Relaxed structures from a DFT study of Ge (Fd-3m); in shear on (111) along [11-2]

They can include metastable forms, forms that only their symmetry keeps from distorting, and reference structures, such as a clean host or a free molecule. Many lattices were held, and may come from another functional.

The crystal (Ge), relaxed in r2SCAN with its shear strain held at 1.4% and its other strains free:
{"group": "C2/m", "cell": {"a": 6.927, "b": 4.024, "c": 4.042, "beta": 125.53}, "sites": [["Ge", "4i", 0.1247, 0.5, 0.8745]]}

The crystal (Ge), relaxed in r2SCAN with its shear strain held at 3.5% and its other strains free:
{"group": "C2/m", "cell": {"a": 6.884, "b": 4.034, "c": 4.079, "beta": 125.96}, "sites": [["Ge", "4i", 0.1243, 0.5, 0.8738]]}

The crystal (Ge), relaxed in r2SCAN with its shear strain held at 7% and its other strains free:
{"group": "C2/m", "cell": {"a": 6.82, "b": 4.048, "c": 4.144, "beta": 126.76}, "sites": [["Ge", "4i", 0.1234, 0.5, 0.8725]]}

The crystal (Ge), relaxed in r2SCAN with its shear strain held at 10.5% and its other strains free:
{"group": "C2/m", "cell": {"a": 6.768, "b": 4.066, "c": 4.21, "beta": 127.72}, "sites": [["Ge", "4i", 0.1225, 0.5, 0.8716]]}

The crystal (Ge), relaxed in r2SCAN with its shear strain held at 14% and its other strains free:
{"group": "C2/m", "cell": {"a": 6.72, "b": 4.083, "c": 4.276, "beta": 128.72}, "sites": [["Ge", "4i", 0.1214, 0.5, 0.8704]]}

The crystal (Ge), relaxed in r2SCAN with its shear strain held at 17.5% and its other strains free:
{"group": "C2/m", "cell": {"a": 6.678, "b": 4.1, "c": 4.342, "beta": 129.79}, "sites": [["Ge", "4i", 0.12, 0.5, 0.8691]]}

The crystal (Ge), relaxed in r2SCAN with its shear strain held at 21% and its other strains free:
{"group": "C2/m", "cell": {"a": 6.64, "b": 4.116, "c": 4.406, "beta": 130.89}, "sites": [["Ge", "4i", 0.1185, 0.5, 0.8676]]}

The crystal (Ge), relaxed in r2SCAN with its shear strain held at 24.5% and its other strains free:
{"group": "C2/m", "cell": {"a": 6.612, "b": 4.132, "c": 4.472, "beta": 132.05}, "sites": [["Ge", "4i", 0.1166, 0.5, 0.866]]}

The crystal (Ge), relaxed in r2SCAN with its shear strain held at 28% and its other strains free:
{"group": "C2/m", "cell": {"a": 6.587, "b": 4.145, "c": 4.537, "beta": 133.23}, "sites": [["Ge", "4i", 0.1144, 0.5, 0.8641]]}

The crystal (Ge), relaxed in r2SCAN with its shear strain held at 35% and its other strains free:
{"group": "C2/m", "cell": {"a": 6.54, "b": 4.164, "c": 4.587, "beta": 134.45}, "sites": [["Ge", "4i", 0.2499, 0, 0.359]]}

The crystal (Ge), relaxed in r2SCAN with its shear strain held at 38.5% and its other strains free:
{"group": "C2/m", "cell": {"a": 6.496, "b": 4.173, "c": 4.479, "beta": 133.23}, "sites": [["Ge", "4i", 0.2496, 0, 0.3557]]}

The crystal (Ge), relaxed in r2SCAN with its shear strain held at 31.5% and its other strains free:
{"group": "C2/m", "cell": {"a": 6.566, "b": 4.154, "c": 4.603, "beta": 134.39}, "sites": [["Ge", "4i", 0.1119, 0.5, 0.8618]]}

The crystal (Ge), relaxed in PBEsol with its shear strain held at 1.4% and its other strains free:
{"group": "C2/m", "cell": {"a": 6.921, "b": 4.019, "c": 4.038, "beta": 125.54}, "sites": [["Ge", "4i", 0.1247, 0.5, 0.8745]]}

The crystal (Ge), relaxed in PBEsol with its shear strain held at 3.5% and its other strains free:
{"group": "C2/m", "cell": {"a": 6.877, "b": 4.029, "c": 4.075, "beta": 125.96}, "sites": [["Ge", "4i", 0.1242, 0.5, 0.8736]]}

The crystal (Ge), relaxed in PBEsol with its shear strain held at 7% and its other strains free:
{"group": "C2/m", "cell": {"a": 6.813, "b": 4.046, "c": 4.139, "beta": 126.78}, "sites": [["Ge", "4i", 0.1233, 0.5, 0.8724]]}

The crystal (Ge), relaxed in PBEsol with its shear strain held at 10.5% and its other strains free:
{"group": "C2/m", "cell": {"a": 6.758, "b": 4.064, "c": 4.204, "beta": 127.72}, "sites": [["Ge", "4i", 0.1223, 0.5, 0.8712]]}

The crystal (Ge), relaxed in PBEsol with its shear strain held at 14% and its other strains free:
{"group": "C2/m", "cell": {"a": 6.708, "b": 4.081, "c": 4.268, "beta": 128.74}, "sites": [["Ge", "4i", 0.1211, 0.5, 0.8699]]}

The crystal (Ge), relaxed in PBEsol with its shear strain held at 17.5% and its other strains free:
{"group": "C2/m", "cell": {"a": 6.666, "b": 4.097, "c": 4.333, "beta": 129.82}, "sites": [["Ge", "4i", 0.1194, 0.5, 0.8683]]}

The crystal (Ge), relaxed in PBEsol with its shear strain held at 21% and its other strains free:
{"group": "C2/m", "cell": {"a": 6.63, "b": 4.112, "c": 4.398, "beta": 130.95}, "sites": [["Ge", "4i", 0.1176, 0.5, 0.8667]]}

The crystal (Ge), relaxed in PBEsol with its shear strain held at 28% and its other strains free:
{"group": "C2/m", "cell": {"a": 6.565, "b": 4.14, "c": 4.523, "beta": 133.26}, "sites": [["Ge", "4i", 0.1131, 0.5, 0.8627]]}

The crystal (Ge), relaxed in PBEsol with its shear strain held at 31.5% and its other strains free:
{"group": "C2/m", "cell": {"a": 6.538, "b": 4.153, "c": 4.584, "beta": 134.43}, "sites": [["Ge", "4i", 0.1105, 0.5, 0.8603]]}

The crystal (Ge), relaxed in PBEsol with its shear strain held at 24.5% and its other strains free:
{"group": "C2/m", "cell": {"a": 6.594, "b": 4.128, "c": 4.46, "beta": 132.09}, "sites": [["Ge", "4i", 0.1155, 0.5, 0.8648]]}

The crystal (Ge), relaxed in RPBE with its shear strain held at 1.4% and its other strains free:
{"group": "C2/m", "cell": {"a": 7.094, "b": 4.119, "c": 4.139, "beta": 125.52}, "sites": [["Ge", "4i", 0.1247, 0.5, 0.8744]]}

The crystal (Ge), relaxed in RPBE with its shear strain held at 3.5% and its other strains free:
{"group": "C2/m", "cell": {"a": 7.049, "b": 4.128, "c": 4.178, "beta": 125.94}, "sites": [["Ge", "4i", 0.1243, 0.5, 0.8737]]}

The crystal (Ge), relaxed in RPBE with its shear strain held at 7% and its other strains free:
{"group": "C2/m", "cell": {"a": 6.983, "b": 4.145, "c": 4.244, "beta": 126.75}, "sites": [["Ge", "4i", 0.1235, 0.5, 0.8726]]}

The crystal (Ge), relaxed in RPBE with its shear strain held at 10.5% and its other strains free:
{"group": "C2/m", "cell": {"a": 6.929, "b": 4.162, "c": 4.312, "beta": 127.67}, "sites": [["Ge", "4i", 0.1225, 0.5, 0.8715]]}

The crystal (Ge), relaxed in RPBE with its shear strain held at 14% and its other strains free:
{"group": "C2/m", "cell": {"a": 6.884, "b": 4.18, "c": 4.382, "beta": 128.67}, "sites": [["Ge", "4i", 0.1215, 0.5, 0.8704]]}

The crystal (Ge), relaxed in RPBE with its shear strain held at 17.5% and its other strains free:
{"group": "C2/m", "cell": {"a": 6.846, "b": 4.196, "c": 4.451, "beta": 129.74}, "sites": [["Ge", "4i", 0.1201, 0.5, 0.8691]]}

The crystal (Ge), relaxed in RPBE with its shear strain held at 21% and its other strains free:
{"group": "C2/m", "cell": {"a": 6.81, "b": 4.212, "c": 4.519, "beta": 130.86}, "sites": [["Ge", "4i", 0.1184, 0.5, 0.8675]]}

The crystal (Ge), relaxed in RPBE with its shear strain held at 24.5% and its other strains free:
{"group": "C2/m", "cell": {"a": 6.779, "b": 4.226, "c": 4.585, "beta": 132.02}, "sites": [["Ge", "4i", 0.1165, 0.5, 0.8657]]}

The crystal (Ge), relaxed in RPBE with its shear strain held at 31.5% and its other strains free:
{"group": "C2/m", "cell": {"a": 6.726, "b": 4.252, "c": 4.715, "beta": 134.38}, "sites": [["Ge", "4i", 0.1118, 0.5, 0.8616]]}

The crystal (Ge), relaxed in RPBE with its shear strain held at 28% and its other strains free:
{"group": "C2/m", "cell": {"a": 6.747, "b": 4.244, "c": 4.648, "beta": 133.2}, "sites": [["Ge", "4i", 0.1145, 0.5, 0.864]]}
